Relaxed structures: Fm-3m Co(100) on Fm-3m PaN(100)

2 cells of Co(100) on 1 of PaN(100), with [010] along [011]; the film is strained by −0.4% and −0.4% in the plane and +0.4% along its normal. The learned potential PET-MAD placed the film on the substrate, for up to three pairs of terminations. DFT then relaxed up to 6 Å on each side of the interface, with the rest of the substrate held and the rest of the film rigid, and the same atoms of each slab alone.

The interface (Co14N5Pa5), relaxed in r2SCAN+rVV10:
24
Lattice="3.4898 0 0 0 3.4898 0 0 0 35.84" pbc="T T F"
N 1.714 1.745 6.54
Pa 3.482 3.482 6.617
N 3.479 3.489 8.908
Pa 1.743 1.738 9
Pa 0 0 11.45
N 1.745 1.745 11.45
Pa 1.77 1.716 13.894
N 0.026 3.46 14.034
N 1.792 1.688 16.06
Pa 0.043 3.438 16.595
Co 0.162 1.55 18.928
Co 1.899 3.283 18.927
Co 1.913 1.531 20.643
Co 0.162 3.283 20.652
Co 0.17 1.528 22.379
Co 1.915 3.274 22.38
Co 1.916 1.527 24.137
Co 0.171 3.272 24.137
Co 0.171 1.527 25.895
Co 1.916 3.272 25.895
Co 1.916 1.527 27.653
Co 0.171 3.272 27.653
Co 0.171 1.527 29.411
Co 1.916 3.272 29.411

The strained slab of Fm-3m Co(100) alone (Co14), relaxed in r2SCAN+rVV10:
14
Lattice="3.4898 0 0 0 3.4898 0 0 0 24" pbc="T T F"
Co 0.208 1.488 6.769
Co 1.953 3.233 6.769
Co 1.953 1.488 8.472
Co 0.208 3.233 8.472
Co 0.208 1.488 10.245
Co 1.953 3.233 10.245
Co 1.953 1.488 12
Co 0.208 3.233 12
Co 0.208 1.488 13.758
Co 1.953 3.233 13.758
Co 1.953 1.488 15.516
Co 0.208 3.233 15.516
Co 0.208 1.488 17.274
Co 1.953 3.233 17.274
